Relaxed point defects in YAlTe3 (Cmc21)

Each is one defect in a periodic cell, named by the atoms that it adds and removes. Nearby atoms may have rearranged, and its site needn't be the most stable one. Unless it was free, the lattice is the bulk crystal's, which may come from another functional.

Te in place of one Y atom (Al10Te31Y9, charge -3), loosely relaxed in r2SCAN+rVV10:
50
Lattice="8.5244 0 -7.1091 6.3933 11.3055 0 12.7866 0 7.1091" pbc="T T T"
Y 10.578 3.786 -5.248
Al 10.604 8.729 -4.551
Al 14.902 8.684 -4.639
Te 16.994 10.034 -3.683
Te 8.504 2.425 -3.574
Te 12.734 2.503 -3.623
Te 10.617 6.321 -3.464
Te 14.881 6.321 -3.488
Te 12.803 9.861 -3.549
Y 8.446 7.562 -1.665
Y 21.256 7.593 -1.714
Y 17.012 7.657 -1.681
Y 12.768 7.442 -1.514
Al 8.549 2.614 -1.014
Al 12.875 2.613 -1.018
Al 4.248 2.438 -0.905
Al 16.92 2.579 -0.942
Te 14.854 1.096 -0.358
Te 17.259 5.106 -0.309
Te 10.595 9.082 -0.169
Te 10.686 1.37 -0.063
Te 6.302 8.953 -0.09
Te 19.139 9.029 -0.069
Te 19.102 1.286 -0.014
Te 4.266 4.938 -0.028
Te 23.374 8.926 -0.009
Te 14.865 9.038 -0.049
Te 2.011 1.333 0.065
Te 6.48 1.313 0.097
Te 8.564 5.031 0.094
Te 12.953 4.963 0.135
Te 21.23 5.034 0.091
Y 6.437 3.741 1.93
Y 18.972 3.665 1.914
Y 10.809 3.71 1.954
Te 16.125 3.521 2.213
Al 10.619 8.801 2.403
Al 19.096 8.722 2.489
Al 14.847 8.813 2.551
Te 8.566 2.424 3.523
Te 10.588 6.424 3.492
Te 21.221 9.976 3.505
Te 12.682 10.076 3.481
Te 17.021 10.06 3.512
Te 12.866 2.434 3.572
Te 19.1 6.322 3.591
Te 14.81 6.426 3.575
Te 17.32 1.637 3.786
Y 16.918 7.585 5.376
Al 12.656 2.6 6.071

Te in place of one Y atom (Al10Te31Y9, charge -2, atomic moments summing to 0.6 μB), loosely relaxed in r2SCAN+rVV10:
50
Lattice="8.5244 0 -7.1091 6.3933 11.3055 0 12.7866 0 7.1091" pbc="T T T"
Y 10.574 3.771 -5.199
Al 14.905 8.69 -4.65
Al 10.609 8.711 -4.563
Te 16.994 10.049 -3.694
Te 8.463 2.419 -3.586
Te 12.761 2.44 -3.601
Te 12.799 9.867 -3.568
Te 14.886 6.328 -3.485
Te 10.622 6.313 -3.448
Y 8.452 7.569 -1.655
Y 21.266 7.567 -1.692
Y 17.026 7.686 -1.697
Y 12.772 7.475 -1.528
Al 17.059 2.638 -1.118
Al 8.538 2.626 -1.025
Al 12.839 2.695 -1.021
Al 4.21 2.48 -0.841
Te 17.255 5.114 -0.318
Te 14.948 1.288 -0.22
Te 10.6 9.089 -0.16
Te 10.695 1.388 -0.078
Te 6.3 8.963 -0.1
Te 19.16 9.054 -0.076
Te 19.101 1.296 -0.021
Te 4.247 4.966 0.033
Te 23.387 8.929 -0.02
Te 14.875 9.041 -0.044
Te 2.012 1.319 0.086
Te 6.456 1.326 0.079
Te 8.553 5.032 0.097
Te 21.224 5.012 0.123
Te 12.955 5.011 0.163
Y 10.807 3.734 1.941
Y 18.915 3.668 1.901
Y 6.426 3.76 1.932
Te 15.959 3.331 2.128
Al 10.62 8.802 2.413
Al 19.101 8.712 2.479
Al 14.863 8.756 2.545
Te 8.565 2.322 3.424
Te 10.597 6.421 3.498
Te 12.712 10.044 3.496
Te 17.017 10.024 3.508
Te 21.231 9.966 3.496
Te 12.785 2.372 3.587
Te 19.113 6.298 3.586
Te 14.82 6.361 3.585
Te 17.337 1.707 3.833
Y 16.931 7.568 5.376
Al 12.681 2.598 6.089

Te in place of one Al atom (Al9Te31Y10, charge +1), relaxed in r2SCAN+rVV10:
50
Lattice="8.5244 0 -7.1091 6.3933 11.3055 0 12.7866 0 7.1091" pbc="T T T"
Y 10.67 3.765 -5.245
Al 10.638 8.707 -4.571
Al 14.913 8.703 -4.575
Te 8.528 1.973 -4.004
Te 12.731 2.306 -3.589
Te 12.774 9.951 -3.565
Te 17.049 9.963 -3.58
Te 10.649 6.286 -3.445
Te 14.915 6.304 -3.433
Y 8.525 7.616 -1.612
Y 12.793 7.59 -1.595
Y 17.056 7.607 -1.603
Y 21.33 7.636 -1.615
Te 8.527 2.621 -1.238
Al 4.199 2.59 -1.072
Al 17.047 2.572 -1.062
Al 12.873 2.621 -1.038
Te 6.255 1.226 0.02
Te 2.116 1.32 -0.049
Te 10.786 1.27 0.038
Te 14.939 1.316 -0.024
Te 19.169 1.32 -0.048
Te 17.024 4.986 0.046
Te 6.381 9.008 -0.028
Te 10.663 9.031 -0.028
Te 19.184 9.039 -0.025
Te 23.461 9.014 -0.023
Te 14.92 9.052 -0.039
Te 4.308 4.98 0.05
Te 12.776 4.995 0.105
Te 21.304 5.015 0.055
Te 8.533 5.236 0.384
Y 14.927 3.729 1.943
Y 19.156 3.749 1.867
Y 6.381 3.717 1.983
Y 10.676 3.746 2.004
Al 10.666 8.72 2.534
Al 14.916 8.736 2.525
Al 19.193 8.717 2.536
Te 8.529 2.25 3.482
Te 12.815 2.27 3.51
Te 17.082 2.286 3.487
Te 12.783 10.006 3.529
Te 17.055 9.978 3.531
Te 21.311 9.99 3.541
Te 14.914 6.322 3.638
Te 19.199 6.29 3.65
Te 10.68 6.324 3.684
Y 17.053 7.597 5.478
Al 12.767 2.593 6.068

Y in place of one Te atom (Al10Te29Y11, charge +1), relaxed in r2SCAN+rVV10:
50
Lattice="8.5244 0 -7.1091 6.3933 11.3055 0 12.7866 0 7.1091" pbc="T T T"
Y 10.726 3.667 -5.228
Al 14.94 8.746 -4.597
Al 10.731 8.76 -4.559
Te 8.5 2.435 -3.632
Te 10.65 6.339 -3.568
Te 12.828 10.017 -3.555
Te 17.063 10.06 -3.637
Te 14.961 6.34 -3.5
Te 12.75 2.449 -3.378
Y 17.045 7.696 -1.674
Y 8.544 7.459 -1.567
Y 12.815 7.551 -1.641
Y 21.305 7.635 -1.645
Al 4.258 2.513 -1.255
Al 8.486 2.617 -1.057
Al 12.906 2.431 -0.677
Al 16.904 2.43 -0.726
Te 2.198 1.282 -0.141
Te 6.349 1.327 -0.135
Te 19.347 1.356 -0.117
Te 4.296 4.921 -0.059
Te 21.424 4.947 -0.119
Te 6.396 8.977 -0.07
Te 10.658 8.992 -0.086
Te 14.914 9.047 -0.052
Te 10.504 1.336 0.023
Te 17.145 5.125 0
Te 19.247 9.302 0.011
Te 23.388 9.285 -0.017
Te 12.597 5.062 0.107
Te 8.467 4.984 0.169
Y 14.931 0.412 0.995
Y 14.919 3.908 1.596
Y 19.253 3.776 1.745
Y 6.339 3.621 1.984
Y 10.568 3.668 1.988
Al 10.65 8.742 2.489
Al 14.902 8.749 2.511
Al 19.095 8.772 2.572
Te 12.937 2.173 3.202
Te 16.992 2.237 3.17
Te 12.768 10.027 3.501
Te 14.905 6.338 3.632
Te 19.168 6.351 3.593
Te 16.991 10.032 3.583
Te 21.314 9.982 3.611
Te 8.459 2.4 3.712
Te 10.667 6.361 3.664
Y 17.036 7.597 5.489
Al 12.911 2.498 5.87

Y in place of one Te atom (Al10Te29Y11, charge +3), loosely relaxed in r2SCAN+rVV10:
50
Lattice="8.5244 0 -7.1091 6.3933 11.3055 0 12.7866 0 7.1091" pbc="T T T"
Y 10.728 3.77 -5.241
Al 10.489 8.607 -4.562
Al 14.904 8.598 -4.611
Te 12.737 2.191 -3.598
Te 8.53 2.448 -3.46
Te 12.798 9.829 -3.464
Te 17.029 9.849 -3.519
Te 10.721 6.276 -3.331
Te 14.92 6.302 -3.306
Y 14.915 11.183 -1.806
Y 21.432 7.588 -1.669
Y 8.509 7.628 -1.576
Y 12.785 7.43 -1.393
Y 17.112 7.456 -1.443
Al 17.019 2.449 -0.955
Al 4.185 2.547 -1.043
Al 12.862 2.468 -1.044
Al 8.521 2.939 -0.877
Te 19.228 9.026 -0.098
Te 10.563 1.343 0.02
Te 6.471 1.367 0.01
Te 6.347 9.019 -0.034
Te 23.513 8.963 0.023
Te 10.693 9.073 0.004
Te 14.893 1.202 0.052
Te 2.118 1.284 0.064
Te 19.173 1.266 0.098
Te 4.353 4.946 0.061
Te 16.914 4.894 0.129
Te 21.29 4.96 0.099
Te 12.727 4.831 0.167
Te 8.528 5.175 0.374
Y 19.086 3.741 1.911
Al 14.956 8.523 1.856
Y 14.864 3.585 2.086
Y 6.38 3.726 2.117
Y 10.63 3.688 2.151
Al 10.859 8.665 2.539
Al 19.191 8.691 2.479
Te 16.962 9.841 3.276
Te 12.984 9.886 3.364
Te 17.084 2.149 3.535
Te 14.927 6.274 3.523
Te 12.723 2.131 3.596
Te 8.484 2.185 3.581
Te 21.278 9.981 3.563
Te 10.632 6.315 3.74
Te 19.276 6.281 3.652
Y 17.035 7.572 5.351
Al 12.754 2.518 6.15

Y in place of one Te atom (Al10Te29Y11, charge +5), loosely relaxed in r2SCAN+rVV10:
50
Lattice="8.5244 0 -7.1091 6.3933 11.3055 0 12.7866 0 7.1091" pbc="T T T"
Y 10.781 3.697 -5.341
Al 14.901 8.565 -4.645
Te 12.739 2.16 -3.644
Te 10.453 6.32 -3.624
Te 17.069 9.772 -3.583
Te 8.527 2.7 -3.493
Te 12.802 9.801 -3.493
Te 14.901 6.238 -3.4
Y 8.567 0.076 -2.119
Y 12.538 7.215 -1.763
Y 17.3 7.242 -1.786
Y 8.476 7.669 -1.59
Y 21.353 7.625 -1.367
Al 4.224 2.504 -1.134
Al 12.868 2.477 -1.092
Al 17.014 2.457 -0.965
Al 8.539 2.996 -0.876
Te 6.52 1.332 -0.105
Te 10.552 1.326 -0.074
Te 10.826 9.025 -0.076
Te 2.149 1.254 -0.032
Te 4.43 4.883 0.044
Te 18.964 8.975 -0.01
Te 6.407 9.162 -0.016
Te 23.508 9.196 -0.013
Te 14.879 1.235 0.06
Te 19.191 1.324 0.096
Te 12.733 4.854 0.1
Te 16.879 4.944 0.074
Te 21.316 4.937 0.062
Te 8.54 5.221 0.39
Y 19.059 3.83 1.853
Y 14.862 3.644 2.021
Y 6.428 3.622 2.071
Y 10.635 3.633 2.057
Al 10.899 8.642 2.457
Al 23.198 8.764 2.485
Al 19.144 8.684 2.573
Al 14.938 8.797 3.147
Te 17.083 2.182 3.438
Te 12.763 2.189 3.533
Te 8.531 2.156 3.573
Te 10.953 6.277 3.603
Te 17.099 10.06 3.626
Te 21.213 10.063 3.576
Te 19.156 6.309 3.722
Te 12.757 10.078 3.652
Te 14.937 6.315 3.784
Y 17.104 7.557 5.643
Al 12.77 2.502 6.09

Y in place of one Te atom (Al10Te29Y11, charge -1), relaxed in r2SCAN+rVV10:
50
Lattice="8.5244 0 -7.1091 6.3933 11.3055 0 12.7866 0 7.1091" pbc="T T T"
Y 10.738 3.686 -5.236
Al 14.96 8.715 -4.576
Al 10.75 8.794 -4.551
Te 8.509 2.504 -3.603
Te 10.647 6.356 -3.584
Te 17.084 10.026 -3.638
Te 14.977 6.32 -3.476
Te 12.867 9.998 -3.533
Te 12.763 2.459 -3.408
Y 8.515 7.493 -1.611
Y 12.828 7.524 -1.638
Y 17.109 7.68 -1.641
Y 21.327 7.692 -1.612
Al 4.263 2.547 -1.248
Al 8.481 2.647 -1.024
Al 12.964 2.319 -0.693
Al 16.852 2.335 -0.725
Te 2.192 1.313 -0.158
Te 6.336 1.341 -0.135
Te 19.364 1.361 -0.116
Te 4.304 4.948 -0.063
Te 21.421 4.978 -0.106
Te 10.657 8.958 -0.081
Te 10.488 1.328 0.002
Te 17.124 5.073 -0.02
Te 6.377 8.923 -0.043
Te 14.909 8.987 -0.032
Te 19.212 9.305 0.014
Te 23.424 9.327 0
Te 12.625 4.996 0.054
Te 8.472 5.03 0.165
Y 14.927 0.433 0.957
Y 14.915 3.88 1.639
Y 19.24 3.783 1.736
Y 6.35 3.638 1.971
Y 10.578 3.666 1.954
Al 10.661 8.706 2.499
Al 14.888 8.731 2.533
Al 19.075 8.797 2.573
Te 12.918 2.192 3.233
Te 17.016 2.25 3.199
Te 12.765 10.033 3.494
Te 14.868 6.324 3.625
Te 19.136 6.369 3.576
Te 16.965 10.049 3.562
Te 21.311 9.989 3.584
Te 8.463 2.417 3.692
Te 10.691 6.335 3.665
Y 16.951 7.638 5.469
Al 12.894 2.539 5.878

Y in place of one Te atom (Al10Te29Y11, charge -3), loosely relaxed in r2SCAN+rVV10:
50
Lattice="8.5244 0 -7.1091 6.3933 11.3055 0 12.7866 0 7.1091" pbc="T T T"
Y 10.657 3.566 -5.205
Al 10.822 8.646 -4.676
Al 14.96 8.704 -4.594
Te 12.801 9.946 -3.63
Te 8.521 2.237 -3.515
Te 12.821 2.249 -3.549
Te 10.743 6.187 -3.513
Te 14.856 6.277 -3.515
Te 17.012 9.99 -3.516
Y 21.325 6.932 -1.997
Y 8.543 7.454 -1.682
Y 16.981 7.467 -1.66
Y 12.755 7.577 -1.627
Al 8.515 2.474 -0.972
Al 12.782 2.533 -1.001
Al 17.032 2.453 -0.962
Al 4.217 2.557 -0.972
Al 21.453 4.45 -0.252
Te 1.987 1.529 -0.16
Te 23.342 8.65 -0.169
Te 19.132 1.261 -0.119
Te 19.303 8.61 -0.127
Te 6.438 8.895 -0.057
Te 10.606 9.018 -0.123
Te 14.914 9.017 -0.107
Te 6.366 1.264 0.013
Te 10.69 1.281 0.063
Te 14.839 1.264 0.059
Te 8.557 4.901 0.091
Te 16.969 4.89 0.079
Te 4.345 4.985 0.116
Te 12.776 4.955 0.056
Y 21.358 6.687 1.424
Y 19.214 3.493 1.774
Y 6.39 3.661 1.933
Y 10.711 3.697 2.014
Y 14.854 3.674 2.007
Al 19.038 8.612 2.461
Al 14.926 8.84 2.471
Al 10.606 8.87 2.455
Te 10.396 6.409 3.332
Te 15.18 6.382 3.336
Te 21.314 9.701 3.35
Te 8.531 2.287 3.54
Te 17.115 9.991 3.523
Te 17.043 2.331 3.557
Te 19.176 6.131 3.552
Te 12.783 9.805 3.661
Te 12.751 3.367 4.148
Y 17.136 7.49 5.427

Y in place of one Te atom (Al10Te29Y11, charge +2, atomic moments summing to 0.5 μB), relaxed in r2SCAN+rVV10:
50
Lattice="8.5244 0 -7.1091 6.3933 11.3055 0 12.7866 0 7.1091" pbc="T T T"
Y 10.715 3.687 -5.248
Al 14.945 8.747 -4.588
Al 10.741 8.76 -4.534
Te 8.516 2.387 -3.662
Te 10.652 6.336 -3.557
Te 17.066 10.057 -3.619
Te 14.961 6.33 -3.506
Te 12.836 10.024 -3.543
Te 12.765 2.397 -3.437
Y 17.035 7.696 -1.683
Y 8.545 7.455 -1.553
Y 12.824 7.569 -1.647
Y 21.287 7.654 -1.613
Al 4.238 2.49 -1.27
Al 8.512 2.601 -1.088
Al 12.883 2.504 -0.795
Al 16.898 2.502 -0.839
Te 6.362 1.324 -0.172
Te 2.172 1.277 -0.134
Te 19.273 1.365 -0.136
Te 4.289 4.905 -0.094
Te 21.402 4.942 -0.115
Te 6.414 9.004 -0.056
Te 10.665 8.972 -0.071
Te 10.568 1.341 0.015
Te 17.096 5.085 -0.001
Te 14.925 9.044 -0.041
Te 19.235 9.314 0.028
Te 23.384 9.296 0.01
Te 8.495 4.966 0.143
Te 12.654 5.035 0.106
Y 14.941 0.323 1.033
Y 19.251 3.774 1.769
Y 14.92 4.006 1.762
Y 6.34 3.639 1.934
Y 10.572 3.681 1.996
Al 10.649 8.741 2.504
Al 14.899 8.781 2.523
Al 19.093 8.778 2.591
Te 16.987 2.19 3.141
Te 12.93 2.156 3.198
Te 12.76 10.032 3.523
Te 8.441 2.33 3.644
Te 19.166 6.355 3.596
Te 16.996 10.042 3.6
Te 21.318 9.984 3.648
Te 10.672 6.354 3.68
Te 14.909 6.381 3.689
Y 17.063 7.621 5.518
Al 12.885 2.497 5.871

Y in place of one Te atom (Al10Te29Y11, charge -2, atomic moments summing to 0.5 μB), loosely relaxed in r2SCAN+rVV10:
50
Lattice="8.5244 0 -7.1091 6.3933 11.3055 0 12.7866 0 7.1091" pbc="T T T"
Y 10.666 3.56 -5.142
Al 10.79 8.658 -4.689
Al 14.951 8.723 -4.599
Te 12.78 9.964 -3.643
Te 8.514 2.186 -3.507
Te 12.844 2.21 -3.542
Te 10.706 6.21 -3.496
Te 14.831 6.299 -3.517
Te 17.016 10 -3.511
Y 21.306 6.741 -2.08
Y 16.976 7.467 -1.654
Y 8.539 7.481 -1.625
Y 12.756 7.594 -1.615
Al 8.504 2.453 -0.969
Al 12.797 2.522 -1.001
Al 17.058 2.479 -0.964
Al 4.197 2.574 -0.959
Te 19.229 1.377 -0.158
Te 1.916 1.606 -0.175
Al 21.449 4.334 -0.22
Te 19.345 8.569 -0.154
Te 23.296 8.615 -0.171
Te 6.409 8.959 -0.065
Te 10.611 9.084 -0.126
Te 14.92 9.059 -0.12
Te 6.338 1.266 0.024
Te 14.87 1.261 0.05
Te 12.784 4.963 0.034
Te 10.698 1.275 0.062
Te 8.547 4.894 0.073
Te 16.989 4.911 0.082
Te 4.342 4.99 0.142
Y 21.346 6.614 1.389
Y 19.192 3.501 1.843
Y 6.4 3.658 1.955
Y 10.708 3.7 1.981
Y 14.87 3.678 1.981
Al 19.068 8.615 2.437
Al 14.949 8.838 2.457
Al 10.613 8.875 2.454
Te 10.331 6.407 3.288
Te 15.243 6.381 3.312
Te 21.313 9.733 3.361
Te 8.549 2.286 3.543
Te 17.131 9.985 3.527
Te 17.014 2.314 3.576
Te 19.206 6.144 3.585
Te 12.797 9.719 3.703
Te 12.757 3.438 4.123
Y 17.123 7.476 5.462

Al in place of one Te atom (Al11Te29Y10, charge +1), relaxed in r2SCAN+rVV10:
50
Lattice="8.5244 0 -7.1091 6.3933 11.3055 0 12.7866 0 7.1091" pbc="T T T"
Y 10.667 3.738 -5.203
Al 14.908 8.798 -4.676
Al 10.643 8.787 -4.555
Te 14.787 6.293 -3.78
Te 8.534 2.287 -3.652
Te 12.793 2.319 -3.604
Te 17.082 9.936 -3.6
Te 12.825 10.044 -3.563
Te 10.66 6.352 -3.478
Y 17.084 7.273 -2.174
Y 12.878 7.571 -1.771
Y 8.554 7.655 -1.605
Y 21.224 7.702 -1.495
Al 4.243 2.585 -1.083
Al 8.525 2.624 -1.1
Al 12.809 2.656 -1.053
Al 16.965 2.679 -0.984
Te 6.408 1.295 -0.132
Te 2.095 1.373 -0.065
Te 10.654 1.358 -0.093
Te 10.819 9.044 -0.107
Te 6.448 9.185 -0.092
Te 14.878 1.411 0.03
Te 19.122 1.462 -0.012
Te 8.531 5.019 0.043
Te 18.633 8.838 -0.014
Te 23.376 9.158 0.003
Te 4.282 4.97 0.07
Te 12.835 5.091 0.077
Te 21.277 5.072 0.147
Te 17.004 5.163 0.148
Al 15.488 7.852 0.282
Y 6.407 3.617 1.831
Y 10.646 3.698 1.863
Y 14.89 3.814 2.039
Y 19.178 3.794 2.007
Al 10.749 8.763 2.456
Al 19.069 8.693 2.573
Al 14.984 8.544 2.709
Te 12.757 2.332 3.518
Te 17.034 2.28 3.464
Te 10.924 6.299 3.47
Te 12.844 9.981 3.53
Te 21.232 9.994 3.475
Te 8.533 2.412 3.564
Te 17.026 10.002 3.657
Te 19.145 6.325 3.757
Te 14.88 6.207 4.035
Y 17.04 7.657 5.624
Al 12.748 2.679 6.082

Al in place of one Te atom (Al11Te29Y10, charge +3), relaxed in r2SCAN+rVV10:
50
Lattice="8.5244 0 -7.1091 6.3933 11.3055 0 12.7866 0 7.1091" pbc="T T T"
Y 10.707 3.646 -5.273
Al 14.9 8.731 -4.569
Al 10.618 8.778 -4.567
Te 8.585 2.212 -3.671
Te 12.811 2.3 -3.621
Te 10.584 6.294 -3.566
Te 14.957 6.317 -3.438
Te 12.794 9.941 -3.444
Te 16.976 9.97 -3.442
Y 12.669 7.374 -1.79
Y 17.263 7.409 -1.743
Y 8.46 7.52 -1.684
Y 21.423 7.609 -1.59
Al 4.174 2.479 -1.139
Al 8.744 2.548 -1.137
Al 12.876 2.554 -1.053
Al 17.091 2.574 -1.034
Te 2.113 1.245 -0.072
Te 6.515 1.33 -0.077
Te 19.154 9.009 -0.092
Te 10.756 1.252 -0.045
Te 14.974 1.33 -0.01
Te 19.218 1.326 -0.041
Te 4.358 4.871 -0.016
Te 8.54 4.927 0.033
Te 21.371 4.998 0.041
Te 6.457 9.016 -0.032
Te 10.771 9.072 0.034
Te 23.512 9.082 -0.023
Te 12.845 4.987 0.072
Te 17.089 5.002 0.095
Al 13.215 10.056 0.754
Y 10.692 3.656 1.873
Y 19.252 3.705 1.91
Y 6.439 3.725 1.997
Y 14.972 3.716 1.955
Al 14.92 8.878 2.415
Al 19.179 8.733 2.49
Al 10.582 8.773 2.646
Te 17.119 2.204 3.434
Te 8.573 2.294 3.503
Te 12.827 2.3 3.477
Te 14.934 6.47 3.499
Te 17.049 10.027 3.479
Te 10.82 6.313 3.573
Te 19.162 6.317 3.601
Te 21.28 9.991 3.578
Te 12.694 10.165 3.569
Y 17.065 7.587 5.49
Al 12.795 2.579 6.032

Al in place of one Te atom (Al11Te29Y10, charge -1), loosely relaxed in r2SCAN+rVV10:
50
Lattice="8.5244 0 -7.1091 6.3933 11.3055 0 12.7866 0 7.1091" pbc="T T T"
Y 10.692 3.7 -5.15
Al 10.654 8.733 -4.625
Al 14.909 8.731 -4.593
Te 8.515 2.389 -3.555
Te 12.773 9.988 -3.598
Te 17.043 10.018 -3.624
Te 10.657 6.333 -3.501
Te 14.929 6.339 -3.453
Te 12.762 2.431 -3.422
Y 21.334 7.505 -1.695
Y 8.526 7.579 -1.631
Y 12.788 7.577 -1.607
Y 17.064 7.649 -1.613
Al 4.262 2.62 -1.091
Al 8.497 2.64 -0.988
Al 14.928 0.814 -0.784
Al 12.851 2.531 -0.744
Al 16.991 2.534 -0.739
Te 2.175 1.346 -0.05
Te 6.365 8.969 -0.06
Te 10.634 9.048 -0.073
Te 23.422 9.018 -0.096
Te 14.907 9.061 -0.059
Te 19.261 9.061 -0.079
Te 10.544 1.34 0.027
Te 6.359 1.368 -0.037
Te 19.314 1.352 -0.029
Te 4.283 5.004 0.097
Te 21.376 4.994 0.063
Te 17.129 5.159 0.129
Te 8.489 5.034 0.155
Te 12.652 5.128 0.18
Y 14.92 3.615 1.576
Y 19.198 3.738 1.881
Y 6.377 3.697 2.006
Y 10.614 3.678 1.985
Al 10.634 8.715 2.49
Al 14.918 8.654 2.497
Al 19.179 8.738 2.49
Te 12.855 2.307 3.433
Te 17.016 2.361 3.434
Te 12.788 9.948 3.514
Te 17.03 9.964 3.503
Te 21.311 9.991 3.508
Te 14.926 6.227 3.56
Te 10.61 6.324 3.633
Te 19.202 6.33 3.608
Te 8.486 2.414 3.702
Y 17.028 7.554 5.433
Al 12.857 2.597 6.015

Al in place of one Te atom (Al11Te29Y10, charge -3), loosely relaxed in r2SCAN+rVV10:
50
Lattice="8.5244 0 -7.1091 6.3933 11.3055 0 12.7866 0 7.1091" pbc="T T T"
Y 10.731 3.684 -5.168
Al 10.658 8.726 -4.596
Al 14.911 8.7 -4.573
Te 8.525 2.406 -3.576
Te 12.791 9.969 -3.582
Te 17.039 9.986 -3.606
Te 12.823 2.424 -3.472
Te 10.655 6.322 -3.492
Te 14.933 6.309 -3.453
Y 21.377 7.549 -1.712
Y 8.512 7.574 -1.631
Y 12.8 7.558 -1.607
Y 17.084 7.607 -1.605
Al 4.274 2.66 -1.096
Al 8.539 2.62 -1
Al 13.04 2.491 -0.805
Al 16.766 2.491 -0.825
Te 2.15 1.382 -0.102
Te 6.365 1.357 -0.083
Te 19.213 1.373 -0.095
Te 10.647 9.017 -0.061
Te 19.264 9.042 -0.085
Te 23.432 8.987 -0.064
Te 10.626 1.352 -0.037
Te 6.357 8.938 -0.035
Te 14.917 8.997 -0.017
Te 4.275 5.045 0.074
Te 8.5 5.035 0.108
Te 21.386 5.036 0.094
Te 12.648 5.082 0.117
Te 17.132 5.103 0.088
Al 14.901 0.963 0.338
Y 14.903 3.609 1.589
Y 19.192 3.71 1.834
Y 6.375 3.683 1.93
Y 10.603 3.673 1.942
Al 10.65 8.726 2.512
Al 19.195 8.723 2.485
Al 14.914 8.668 2.557
Te 17.041 2.358 3.447
Te 12.825 2.34 3.467
Te 12.783 9.996 3.51
Te 17.057 9.981 3.474
Te 21.309 9.966 3.542
Te 8.47 2.429 3.625
Te 14.923 6.222 3.556
Te 10.643 6.321 3.615
Te 19.203 6.313 3.583
Y 17.012 7.585 5.381
Al 12.779 2.646 6.031

Al in place of one Te atom (Al11Te29Y10, charge +2, atomic moments summing to 0.5 μB), relaxed in r2SCAN+rVV10:
50
Lattice="8.5244 0 -7.1091 6.3933 11.3055 0 12.7866 0 7.1091" pbc="T T T"
Y 10.712 3.699 -5.248
Al 10.633 8.776 -4.576
Al 14.888 8.721 -4.537
Te 8.591 2.247 -3.659
Te 12.814 2.29 -3.618
Te 10.616 6.323 -3.522
Te 12.776 9.987 -3.495
Te 14.899 6.32 -3.382
Te 16.979 9.969 -3.439
Y 17.226 7.434 -1.73
Y 8.47 7.54 -1.67
Y 12.675 7.522 -1.678
Y 21.407 7.646 -1.651
Al 4.223 2.487 -1.099
Al 8.687 2.548 -1.112
Al 12.867 2.573 -1.054
Al 17.093 2.575 -1.026
Te 2.12 1.281 -0.051
Te 10.742 1.266 -0.05
Te 19.149 8.996 -0.082
Te 6.509 1.297 -0.049
Te 14.966 1.332 -0.019
Te 19.229 1.334 -0.036
Te 4.37 4.891 0.014
Te 21.371 5.033 0.043
Te 6.401 8.966 0.007
Te 10.561 9.062 0.014
Te 23.475 9.07 -0.039
Te 8.544 4.933 0.05
Te 12.836 5.003 0.073
Te 17.088 5.003 0.095
Al 13.311 9.827 0.513
Y 10.696 3.659 1.875
Y 19.254 3.72 1.913
Y 6.447 3.725 2.005
Y 14.964 3.725 1.952
Al 15.082 8.77 2.332
Al 19.212 8.733 2.505
Al 10.563 8.752 2.601
Te 12.761 10.08 3.367
Te 17.114 2.242 3.46
Te 8.583 2.288 3.514
Te 12.828 2.318 3.494
Te 17.119 10.014 3.53
Te 10.766 6.303 3.582
Te 19.159 6.314 3.603
Te 14.935 6.402 3.557
Te 21.302 9.997 3.568
Y 17.059 7.589 5.481
Al 12.807 2.611 6.051

Al in place of one Te atom (Al11Te29Y10, charge -2, atomic moments summing to 0.4 μB), loosely relaxed in r2SCAN+rVV10:
50
Lattice="8.5244 0 -7.1091 6.3933 11.3055 0 12.7866 0 7.1091" pbc="T T T"
Y 10.712 3.687 -5.165
Al 10.656 8.732 -4.617
Al 14.917 8.714 -4.594
Te 8.518 2.387 -3.589
Te 12.784 9.976 -3.594
Te 17.048 9.993 -3.609
Te 12.798 2.427 -3.469
Te 10.663 6.33 -3.506
Te 14.94 6.323 -3.468
Y 21.342 7.537 -1.681
Y 8.53 7.561 -1.622
Y 12.803 7.55 -1.609
Y 17.077 7.602 -1.605
Al 4.273 2.651 -1.098
Al 8.532 2.61 -1.016
Al 13.014 2.494 -0.8
Al 16.807 2.497 -0.821
Te 2.151 1.379 -0.087
Te 6.368 1.359 -0.07
Te 19.218 1.374 -0.071
Te 6.373 8.969 -0.06
Te 10.651 9.026 -0.066
Te 14.918 9.042 -0.062
Te 23.436 9.021 -0.085
Te 19.246 9.059 -0.09
Te 10.618 1.353 -0.03
Te 4.285 5.032 0.094
Te 8.493 5.015 0.111
Te 21.373 5.026 0.094
Te 12.663 5.095 0.134
Te 17.113 5.121 0.103
Al 14.918 0.947 0.304
Y 14.905 3.582 1.584
Y 19.174 3.722 1.852
Y 6.381 3.675 1.958
Y 10.627 3.672 1.95
Al 10.656 8.718 2.504
Al 14.916 8.664 2.503
Al 19.187 8.726 2.481
Te 17.033 2.346 3.449
Te 12.825 2.318 3.466
Te 12.796 9.972 3.507
Te 17.039 9.969 3.49
Te 21.308 9.966 3.537
Te 8.488 2.433 3.634
Te 14.922 6.249 3.579
Te 10.64 6.318 3.622
Te 19.202 6.322 3.602
Y 17.027 7.563 5.42
Al 12.784 2.634 6.025
